Relaxed structures from a DFT study of Ni on Al's site at the 1/2⟨110⟩ edge dislocation in Al (Fm-3m)

They can include metastable forms and reference structures, such as a clean host or a free molecule. Learned potentials proposed many of the starting structures, and made any amorphous part.

The defect in the dipole's cell (Al743Ni), relaxed in PBEsol with the first 502 atoms held:
744
Lattice="44.2214 0 0 0.0733 27.8419 2.4589 0 0 9.8355" pbc="T T T"
Al 5.705 1.381 0.748
Al 17.616 1.38 0.744
Al 8.663 1.494 0.717
Al 11.652 1.538 0.703
Al 14.649 1.497 0.713
Al 35.269 0.74 0.849
Al 29.39 0.795 0.841
Al 38.201 0.826 0.834
Al 26.454 0.918 0.82
Al 41.128 0.952 0.814
Al 23.516 1.069 0.798
Al 44.054 1.094 0.795
Al 2.763 1.239 0.775
Al 20.571 1.227 0.774
Al 29.549 7.71 0.784
Al 26.724 7.805 0.781
Al 23.913 7.932 0.781
Al 43.688 7.966 0.775
Al 2.254 8.104 0.787
Al 21.132 8.079 0.795
Al 18.395 8.247 0.841
Al 4.997 8.258 0.827
Al 32.329 0.727 0.852
Al 7.69 8.405 0.917
Al 15.707 8.394 0.939
Al 10.361 8.413 1.019
Al 13.035 8.398 1.031
Al 7.086 3.719 1.524
Al 16.238 3.718 1.517
Al 10.112 3.793 1.476
Al 13.195 3.79 1.47
Al 33.798 3.027 1.644
Al 27.994 3.139 1.628
Al 30.898 3.052 1.641
Al 36.697 3.073 1.636
Al 39.597 3.172 1.621
Al 25.085 3.265 1.61
Al 42.499 3.298 1.605
Al 1.188 3.435 1.587
Al 22.164 3.411 1.589
Al 4.118 3.578 1.564
Al 19.221 3.568 1.561
Al 25.406 10.202 1.598
Al 22.637 10.352 1.61
Al 3.505 10.539 1.625
Al 19.889 10.521 1.634
Al 22.864 17.443 1.628
Al 20.097 17.596 1.641
Al 6.101 17.719 1.649
Al 17.312 17.719 1.646
Al 8.904 17.8 1.65
Al 11.71 17.828 1.65
Al 14.514 17.8 1.649
Al 6.241 10.697 1.658
Al 17.155 10.689 1.668
Al 8.977 10.79 1.696
Al 11.7 10.8 1.716
Al 14.421 10.78 1.704
Al 11.655 6.036 2.095
Al 8.524 6.027 2.199
Al 14.783 6.018 2.173
Al 5.454 5.922 2.335
Al 17.883 5.912 2.322
Al 32.364 5.342 2.441
Al 29.497 5.393 2.436
Al 35.23 5.352 2.439
Al 38.097 5.42 2.431
Al 26.625 5.492 2.425
Al 40.967 5.527 2.42
Al 23.745 5.62 2.411
Al 43.842 5.652 2.407
Al 2.512 5.784 2.388
Al 20.845 5.761 2.386
Al 24.095 12.63 2.425
Al 21.346 12.799 2.448
Al 24.37 19.717 2.442
Al 1.468 26.739 2.443
Al 22.008 26.727 2.445
Al 4.394 26.88 2.424
Al 19.069 26.879 2.423
Al 7.321 27.003 2.404
Al 16.133 27.007 2.401
Al 4.802 12.976 2.467
Al 18.598 12.964 2.473
Al 7.563 13.094 2.491
Al 10.326 13.146 2.512
Al 13.083 13.143 2.515
Al 15.841 13.085 2.497
Al 21.592 19.866 2.459
Al 4.633 19.992 2.464
Al 18.784 19.995 2.46
Al 7.463 20.091 2.46
Al 10.297 20.148 2.455
Al 13.13 20.15 2.454
Al 15.961 20.096 2.456
Al 27.911 26.417 2.5
Al 24.955 26.569 2.469
Al 42.76 26.595 2.463
Al 22.045 1.147 3.245
Al 1.297 1.166 3.244
Al 4.233 1.311 3.221
Al 19.095 1.305 3.219
Al 7.181 1.444 3.191
Al 16.135 1.446 3.186
Al 10.153 1.526 3.166
Al 13.155 1.528 3.164
Al 28.135 7.753 3.241
Al 25.316 7.866 3.239
Al 0.865 8.034 3.237
Al 22.517 8.003 3.244
Al 33.799 0.723 3.311
Al 30.859 0.752 3.307
Al 36.736 0.776 3.302
Al 27.922 0.852 3.29
Al 39.665 0.886 3.283
Al 24.986 0.992 3.268
Al 42.591 1.023 3.263
Al 3.632 8.179 3.261
Al 19.757 8.16 3.271
Al 6.349 8.34 3.325
Al 17.047 8.333 3.343
Al 22.78 15.08 3.26
Al 20.027 15.244 3.281
Al 6.145 15.385 3.292
Al 17.263 15.379 3.293
Al 8.927 15.467 3.3
Al 11.709 15.494 3.305
Al 14.488 15.464 3.302
Al 26.151 21.96 3.344
Al 23.22 22.108 3.301
Al 3.112 22.243 3.283
Al 20.329 22.245 3.282
Al 5.983 22.359 3.272
Al 8.851 22.444 3.263
Al 14.583 22.448 3.261
Al 17.453 22.364 3.269
Al 11.717 22.477 3.258
Al 9.027 8.428 3.433
Al 11.697 8.394 3.499
Al 14.37 8.41 3.452
Al 11.652 3.796 3.923
Al 2.65 3.506 4.036
Al 20.697 3.488 4.035
Al 17.735 3.647 4
Al 5.596 3.651 4.005
Al 8.59 3.769 3.958
Al 14.726 3.768 3.95
Al 32.348 3.03 4.102
Al 35.247 3.042 4.1
Al 29.447 3.089 4.094
Al 38.147 3.118 4.088
Al 26.541 3.199 4.078
Al 41.047 3.233 4.072
Al 23.627 3.337 4.059
Al 43.952 3.366 4.055
Al 26.798 10.138 4.054
Al 24.019 10.274 4.062
Al 21.261 10.434 4.079
Al 2.13 10.458 4.072
Al 4.874 10.62 4.099
Al 18.521 10.609 4.109
Al 15.787 10.747 4.146
Al 7.609 10.757 4.136
Al 24.239 17.359 4.075
Al 21.483 17.522 4.095
Al 4.702 17.663 4.107
Al 18.706 17.662 4.103
Al 7.502 17.765 4.108
Al 10.307 17.821 4.109
Al 13.113 17.821 4.108
Al 15.914 17.766 4.107
Al 24.828 24.307 4.126
Al 1.567 24.467 4.101
Al 21.895 24.46 4.102
Al 4.472 24.598 4.084
Al 18.979 24.6 4.082
Al 7.372 24.71 4.068
Al 16.072 24.715 4.065
Al 10.271 24.779 4.057
Al 13.17 24.782 4.056
Al 10.341 10.801 4.169
Al 13.059 10.794 4.173
Al 10.096 6.039 4.586
Al 13.213 6.032 4.57
Al 6.968 5.985 4.738
Al 16.353 5.978 4.715
Al 19.376 5.836 4.822
Al 3.973 5.853 4.828
Al 11.724 27.094 4.846
Al 33.797 5.339 4.899
Al 28.062 5.438 4.89
Al 30.931 5.361 4.898
Al 36.663 5.38 4.894
Al 39.532 5.47 4.885
Al 25.187 5.554 4.878
Al 42.403 5.588 4.873
Al 1.063 5.718 4.858
Al 22.299 5.689 4.859
Al 25.473 12.552 4.875
Al 22.72 12.714 4.894
Al 3.424 12.899 4.914
Al 19.973 12.884 4.919
Al 6.181 13.042 4.938
Al 17.221 13.032 4.944
Al 22.986 19.793 4.912
Al 20.191 19.933 4.919
Al 6.047 20.046 4.921
Al 17.374 20.05 4.917
Al 8.88 20.126 4.916
Al 14.546 20.129 4.914
Al 11.713 20.156 4.913
Al 26.432 26.49 4.943
Al 23.481 26.648 4.915
Al 44.226 26.667 4.911
Al 2.931 26.811 4.892
Al 20.538 26.804 4.893
Al 5.857 26.946 4.872
Al 17.601 26.947 4.871
Al 8.787 27.05 4.854
Al 14.664 27.054 4.852
Al 8.945 13.128 4.961
Al 14.462 13.121 4.967
Al 11.705 13.151 4.976
Al 29.393 26.355 4.975
Al 8.663 1.494 5.635
Al 11.652 1.538 5.621
Al 14.649 1.497 5.631
Al 26.454 0.919 5.738
Al 41.128 0.952 5.732
Al 23.516 1.069 5.716
Al 44.054 1.094 5.713
Al 2.763 1.239 5.692
Al 20.571 1.227 5.692
Al 5.705 1.381 5.666
Al 17.616 1.38 5.662
Al 29.549 7.71 5.702
Al 26.724 7.805 5.698
Al 23.913 7.932 5.698
Al 43.688 7.966 5.693
Al 2.254 8.104 5.704
Al 21.132 8.079 5.712
Al 4.997 8.258 5.745
Al 24.154 14.994 5.707
Al 21.405 15.164 5.73
Al 4.758 15.325 5.746
Al 18.647 15.317 5.747
Al 21.772 22.178 5.749
Al 4.548 22.304 5.736
Al 18.89 22.308 5.734
Al 7.418 22.407 5.726
Al 16.018 22.412 5.723
Al 10.284 22.468 5.719
Al 13.15 22.47 5.718
Al 32.329 0.727 5.77
Al 35.269 0.74 5.767
Al 29.39 0.795 5.759
Al 38.201 0.826 5.752
Al 18.395 8.247 5.759
Al 7.69 8.405 5.835
Al 7.536 15.433 5.756
Al 15.876 15.428 5.757
Al 10.318 15.488 5.762
Al 13.099 15.486 5.763
Al 24.678 22.036 5.776
Al 10.361 8.413 5.937
Al 13.035 8.397 5.948
Al 15.707 8.394 5.856
Al 7.086 3.719 6.442
Al 16.238 3.718 6.435
Al 10.112 3.792 6.393
Al 13.195 3.789 6.388
Al 27.994 3.139 6.546
Al 39.597 3.172 6.539
Al 25.085 3.265 6.528
Al 42.499 3.298 6.522
Al 1.188 3.435 6.505
Al 22.164 3.411 6.507
Al 4.118 3.578 6.481
Al 19.221 3.568 6.479
Al 25.406 10.202 6.516
Al 22.637 10.352 6.528
Al 3.505 10.539 6.543
Al 22.864 17.443 6.545
Al 20.435 24.532 6.55
Al 5.922 24.658 6.534
Al 17.525 24.662 6.532
Al 8.822 24.752 6.52
Al 11.72 24.79 6.514
Al 14.621 24.756 6.518
Al 33.798 3.027 6.561
Al 30.898 3.052 6.558
Al 36.697 3.073 6.554
Al 19.889 10.521 6.552
Al 6.241 10.697 6.576
Al 17.155 10.689 6.586
Al 8.977 10.79 6.614
Al 11.7 10.8 6.634
Al 14.421 10.78 6.622
Al 20.097 17.596 6.559
Al 6.101 17.719 6.567
Al 17.312 17.719 6.564
Al 8.904 17.8 6.567
Al 11.71 17.828 6.567
Al 14.514 17.8 6.566
Al 26.307 24.227 6.601
Al 23.359 24.385 6.572
Al 3.02 24.534 6.551
Al 11.655 6.036 7.013
Al 8.525 6.027 7.116
Al 14.782 6.018 7.09
Al 17.883 5.912 7.24
Al 38.097 5.42 7.349
Al 26.625 5.492 7.343
Al 40.967 5.527 7.338
Al 23.745 5.62 7.328
Al 43.842 5.652 7.325
Al 2.512 5.784 7.306
Al 20.845 5.761 7.304
Al 5.454 5.922 7.253
Al 24.095 12.63 7.343
Al 4.394 26.88 7.342
Al 19.069 26.879 7.341
Al 7.321 27.003 7.321
Al 16.133 27.007 7.319
Al 10.255 27.081 7.307
Al 13.195 27.084 7.307
Al 32.364 5.342 7.358
Al 29.497 5.393 7.354
Al 35.23 5.352 7.356
Al 21.346 12.799 7.365
Al 4.802 12.976 7.385
Al 18.598 12.964 7.391
Al 7.563 13.094 7.408
Al 10.326 13.146 7.43
Al 13.083 13.143 7.433
Al 15.841 13.085 7.415
Al 24.37 19.717 7.36
Al 21.592 19.866 7.376
Al 4.633 19.992 7.382
Al 18.784 19.995 7.377
Al 7.463 20.091 7.377
Al 10.297 20.148 7.373
Al 13.13 20.15 7.372
Al 15.961 20.096 7.374
Al 27.911 26.417 7.418
Al 24.955 26.569 7.387
Al 42.76 26.595 7.38
Al 1.468 26.739 7.361
Al 22.008 26.727 7.363
Al 4.233 1.311 8.139
Al 19.095 1.305 8.136
Al 7.181 1.444 8.108
Al 16.135 1.446 8.104
Al 10.153 1.526 8.083
Al 13.154 1.528 8.081
Al 33.799 0.723 8.229
Al 30.859 0.752 8.224
Al 36.736 0.776 8.219
Al 27.922 0.852 8.207
Al 39.665 0.886 8.2
Al 24.986 0.992 8.185
Al 42.591 1.023 8.18
Al 22.045 1.147 8.163
Al 1.297 1.166 8.161
Al 28.135 7.753 8.158
Al 25.316 7.866 8.156
Al 0.865 8.034 8.155
Al 22.518 8.003 8.161
Al 3.632 8.179 8.178
Al 19.757 8.159 8.188
Al 6.349 8.34 8.242
Al 22.78 15.08 8.178
Al 20.027 15.244 8.198
Al 6.145 15.385 8.21
Al 17.263 15.379 8.211
Al 8.927 15.467 8.218
Al 11.709 15.494 8.223
Al 14.488 15.464 8.22
Al 23.22 22.108 8.219
Al 3.112 22.243 8.201
Al 20.329 22.245 8.2
Al 5.983 22.359 8.19
Al 8.851 22.444 8.18
Al 14.583 22.448 8.178
Al 17.453 22.364 8.187
Al 11.717 22.477 8.176
Al 17.047 8.334 8.26
Al 26.151 21.96 8.262
Al 9.026 8.428 8.35
Al 11.697 8.394 8.416
Al 14.37 8.41 8.369
Al 11.652 3.796 8.841
Al 17.735 3.647 8.917
Al 5.597 3.651 8.922
Al 8.59 3.769 8.875
Al 14.726 3.768 8.867
Al 32.348 3.03 9.02
Al 35.247 3.042 9.017
Al 29.447 3.089 9.011
Al 38.147 3.118 9.005
Al 26.541 3.199 8.996
Al 41.047 3.233 8.989
Al 23.627 3.337 8.976
Al 43.952 3.366 8.972
Al 2.649 3.506 8.953
Al 20.697 3.488 8.953
Al 26.798 10.138 8.971
Al 24.019 10.274 8.979
Al 21.261 10.434 8.996
Al 2.13 10.458 8.99
Al 4.874 10.62 9.017
Al 18.522 10.609 9.026
Al 24.239 17.359 8.993
Al 21.483 17.522 9.012
Al 4.702 17.663 9.024
Al 18.706 17.662 9.021
Al 7.502 17.765 9.025
Al 10.307 17.821 9.026
Al 13.113 17.821 9.025
Al 15.914 17.766 9.024
Al 24.828 24.307 9.044
Al 1.567 24.467 9.018
Al 21.895 24.46 9.019
Al 4.472 24.598 9.001
Al 18.979 24.6 8.999
Al 7.372 24.71 8.985
Al 16.072 24.715 8.983
Al 10.271 24.779 8.975
Al 13.17 24.782 8.974
Al 15.787 10.747 9.063
Al 7.609 10.757 9.053
Al 10.341 10.801 9.086
Al 13.059 10.794 9.09
Al 10.095 6.039 9.503
Al 13.213 6.032 9.488
Al 16.352 5.978 9.631
Al 19.376 5.836 9.739
Al 3.973 5.853 9.745
Al 6.968 5.985 9.654
Al 33.797 5.339 9.816
Al 28.062 5.438 9.807
Al 30.931 5.361 9.815
Al 36.663 5.38 9.811
Al 39.532 5.47 9.802
Al 25.187 5.554 9.795
Al 42.403 5.588 9.79
Al 1.063 5.718 9.775
Al 22.299 5.689 9.777
Al 25.473 12.552 9.792
Al 22.72 12.714 9.812
Al 3.424 12.899 9.832
Al 19.973 12.884 9.837
Al 22.986 19.793 9.829
Al 20.191 19.933 9.836
Al 6.047 20.046 9.838
Al 17.374 20.05 9.834
Al 8.88 20.126 9.833
Al 14.546 20.129 9.831
Al 11.713 20.156 9.83
Al 23.481 26.648 9.833
Al 44.226 26.667 9.828
Al 2.931 26.811 9.81
Al 20.538 26.804 9.81
Al 5.857 26.946 9.79
Al 17.601 26.948 9.788
Al 8.787 27.05 9.771
Al 11.724 27.094 9.764
Al 14.664 27.054 9.77
Al 6.181 13.042 9.855
Al 17.221 13.032 9.861
Al 8.945 13.128 9.878
Al 14.462 13.122 9.884
Al 11.705 13.151 9.893
Al 29.393 26.355 9.893
Al 26.432 26.49 9.86
Al 24.154 14.994 10.624
Al 21.405 15.164 10.648
Al 7.418 22.407 10.643
Al 16.018 22.412 10.64
Al 10.284 22.468 10.636
Al 13.15 22.47 10.635
Al 4.758 15.325 10.664
Al 18.647 15.317 10.664
Al 7.536 15.433 10.673
Al 15.876 15.428 10.674
Al 10.318 15.488 10.68
Al 13.099 15.486 10.681
Al 24.677 22.036 10.693
Al 21.772 22.178 10.667
Al 4.548 22.304 10.654
Al 18.89 22.308 10.651
Al 17.525 24.662 11.449
Al 8.822 24.751 11.437
Al 11.72 24.79 11.431
Al 14.621 24.756 11.435
Al 26.307 24.227 11.519
Al 23.359 24.385 11.489
Al 3.02 24.534 11.468
Al 20.435 24.532 11.468
Al 5.922 24.658 11.452
Al 10.255 27.081 12.225
Al 13.195 27.084 12.224
Al 32.382 7.665 0.786
Al 35.216 7.673 0.785
Al 38.046 7.737 0.78
Al 40.873 7.842 0.775
Al 31.11 17.028 1.533
Al 33.883 16.995 1.525
Al 30.994 10.01 1.59
Al 33.802 9.994 1.591
Al 36.603 10.04 1.591
Al 28.194 10.084 1.593
Al 39.4 10.118 1.593
Al 42.196 10.236 1.594
Al 0.75 10.382 1.605
Ni 36.515 16.903 1.577
Al 28.359 17.11 1.567
Al 39.16 17.119 1.586
Al 25.616 17.273 1.602
Al 41.959 17.298 1.62
Al 0.513 17.454 1.638
Al 3.301 17.599 1.646
Al 35.16 19.306 2.221
Al 32.487 19.401 2.194
Al 37.77 19.335 2.315
Al 29.801 19.41 2.288
Al 32.406 12.326 2.394
Al 29.629 12.379 2.399
Al 35.191 12.362 2.394
Al 37.965 12.426 2.404
Al 26.856 12.483 2.409
Al 40.745 12.508 2.415
Al 43.509 12.66 2.427
Al 2.045 12.82 2.445
Al 27.108 19.546 2.39
Al 40.469 19.567 2.416
Al 43.236 19.727 2.458
Al 1.812 19.865 2.466
Al 30.882 26.306 2.529
Al 33.882 26.273 2.535
Al 36.864 26.331 2.519
Al 39.817 26.446 2.488
Al 30.965 7.681 3.244
Al 33.797 7.661 3.245
Al 36.631 7.698 3.24
Al 39.463 7.784 3.236
Al 42.284 7.901 3.233
Al 31.041 14.686 3.192
Al 33.786 14.65 3.193
Al 28.284 14.772 3.21
Al 36.556 14.756 3.166
Al 39.332 14.778 3.235
Al 25.529 14.911 3.235
Al 42.075 14.938 3.251
Al 0.607 15.102 3.267
Al 3.37 15.255 3.282
Al 41.547 21.97 3.322
Al 0.232 22.113 3.296
Al 38.563 21.81 3.384
Al 35.453 21.749 3.533
Al 29.193 21.822 3.459
Al 32.343 21.769 3.586
Al 35.191 17.018 3.921
Al 32.396 9.994 4.05
Al 35.201 10.004 4.047
Al 38.003 10.067 4.048
Al 32.467 17.009 3.976
Al 29.726 17.059 4.008
Al 37.857 17.067 3.968
Al 26.985 17.186 4.044
Al 29.593 10.041 4.051
Al 40.802 10.171 4.053
Al 43.586 10.307 4.058
Al 40.593 17.208 4.055
Al 43.355 17.378 4.09
Al 1.908 17.529 4.101
Al 39.922 24.168 4.142
Al 42.87 24.323 4.118
Al 30.814 24.034 4.211
Al 33.899 24.007 4.23
Al 36.941 24.043 4.189
Al 27.795 24.149 4.162
Al 31.138 19.396 4.69
Al 33.811 19.401 4.653
Al 36.468 19.388 4.746
Al 28.455 19.463 4.804
Al 39.132 19.478 4.841
Al 31.016 12.346 4.856
Al 33.798 12.324 4.857
Al 28.24 12.425 4.862
Al 36.578 12.368 4.854
Al 39.357 12.447 4.873
Al 42.128 12.582 4.881
Al 0.668 12.739 4.895
Al 25.746 19.633 4.88
Al 41.856 19.649 4.9
Al 0.414 19.799 4.923
Al 3.221 19.931 4.924
Al 41.289 26.518 4.932
Al 32.38 26.278 4.993
Al 35.378 26.29 4.989
Al 38.343 26.381 4.961
Al 32.421 14.67 5.649
Al 35.18 14.689 5.626
Al 32.381 7.664 5.704
Al 35.215 7.674 5.702
Al 38.047 7.737 5.697
Al 40.875 7.84 5.693
Al 29.663 14.722 5.66
Al 37.936 14.748 5.653
Al 26.904 14.834 5.681
Al 40.697 14.862 5.703
Al 43.45 15.019 5.72
Al 1.989 15.179 5.733
Al 1.673 22.179 5.748
Al 27.651 21.884 5.848
Al 40.072 21.901 5.803
Al 43.007 22.043 5.765
Al 37.029 21.789 5.928
Al 30.77 21.786 5.995
Al 33.892 21.766 6.051
Al 33.811 17.012 6.439
Al 30.995 10.012 6.51
Al 33.799 9.991 6.51
Al 36.603 10.031 6.508
Al 28.196 10.085 6.511
Al 39.403 10.112 6.512
Al 42.195 10.238 6.514
Al 0.75 10.382 6.523
Al 31.089 17.031 6.453
Al 36.521 17.033 6.465
Al 28.35 17.111 6.486
Al 39.24 17.135 6.514
Al 25.613 17.272 6.52
Al 41.983 17.298 6.539
Al 0.524 17.454 6.556
Al 3.303 17.599 6.564
Al 29.295 24.08 6.644
Al 38.442 24.108 6.624
Al 41.403 24.251 6.587
Al 0.11 24.396 6.567
Al 32.348 24.018 6.687
Al 35.428 24.015 6.678
Al 32.463 19.419 7.121
Al 29.792 19.413 7.207
Al 35.132 19.378 7.156
Al 32.409 12.333 7.314
Al 35.187 12.339 7.315
Al 29.629 12.382 7.318
Al 37.968 12.4 7.324
Al 26.856 12.483 7.327
Al 40.741 12.518 7.335
Al 43.508 12.663 7.346
Al 37.796 19.411 7.273
Al 27.104 19.546 7.309
Al 40.492 19.578 7.339
Al 2.045 12.82 7.363
Al 43.243 19.728 7.375
Al 1.815 19.866 7.384
Al 30.881 26.307 7.445
Al 36.864 26.328 7.437
Al 39.819 26.449 7.405
Al 33.882 26.274 7.453
Al 31.054 14.694 8.114
Al 33.815 14.675 8.112
Al 36.558 14.694 8.099
Al 28.285 14.77 8.128
Al 30.965 7.682 8.162
Al 33.798 7.664 8.163
Al 36.631 7.701 8.159
Al 39.462 7.786 8.155
Al 42.283 7.903 8.152
Al 39.301 14.802 8.157
Al 25.53 14.911 8.154
Al 42.062 14.945 8.173
Al 0.606 15.1 8.185
Al 3.37 15.255 8.2
Al 41.551 21.979 8.237
Al 0.232 22.113 8.215
Al 38.574 21.843 8.313
Al 29.191 21.826 8.375
Al 32.332 21.78 8.51
Al 35.465 21.756 8.474
Al 32.471 17.024 8.912
Al 29.727 17.057 8.926
Al 29.595 10.043 8.969
Al 32.398 9.999 8.969
Al 35.203 10.007 8.969
Al 38.001 10.07 8.971
Al 40.799 10.177 8.972
Al 43.585 10.309 8.976
Al 35.19 17.009 8.975
Al 37.848 17.067 9.018
Al 26.984 17.185 8.963
Al 40.59 17.222 8.993
Al 43.354 17.376 9.008
Al 1.908 17.528 9.021
Al 42.872 24.326 9.035
Al 30.81 24.039 9.128
Al 36.943 24.047 9.113
Al 27.795 24.15 9.08
Al 39.929 24.18 9.065
Al 33.895 24.009 9.15
Al 31.131 19.405 9.613
Al 33.801 19.424 9.572
Al 36.464 19.327 9.693
Al 28.454 19.462 9.722
Al 33.802 12.333 9.774
Al 28.241 12.425 9.78
Al 31.02 12.351 9.773
Al 36.577 12.389 9.784
Al 39.35 12.461 9.791
Al 42.125 12.588 9.798
Al 0.667 12.74 9.813
Al 39.14 19.509 9.763
Al 25.746 19.633 9.799
Al 41.858 19.655 9.822
Al 0.412 19.797 9.841
Al 3.221 19.931 9.843
Al 32.378 26.279 9.912
Al 35.378 26.294 9.908
Al 38.345 26.384 9.881
Al 41.292 26.521 9.851
Al 29.67 14.722 10.575
Al 32.443 14.678 10.567
Al 35.208 14.728 10.589
Al 26.907 14.834 10.6
Al 37.907 14.793 10.611
Al 40.676 14.869 10.622
Al 43.444 15.021 10.634
Al 1.986 15.179 10.652
Al 40.079 21.911 10.727
Al 43.006 22.045 10.683
Al 1.673 22.178 10.666
Al 27.652 21.884 10.765
Al 30.766 21.79 10.916
Al 37.028 21.756 10.851
Al 33.901 21.764 10.976
Al 38.436 24.1 11.544
Al 41.405 24.253 11.509
Al 0.111 24.396 11.486
Al 32.351 24.015 11.605
Al 35.434 24.015 11.591
Al 29.296 24.081 11.563
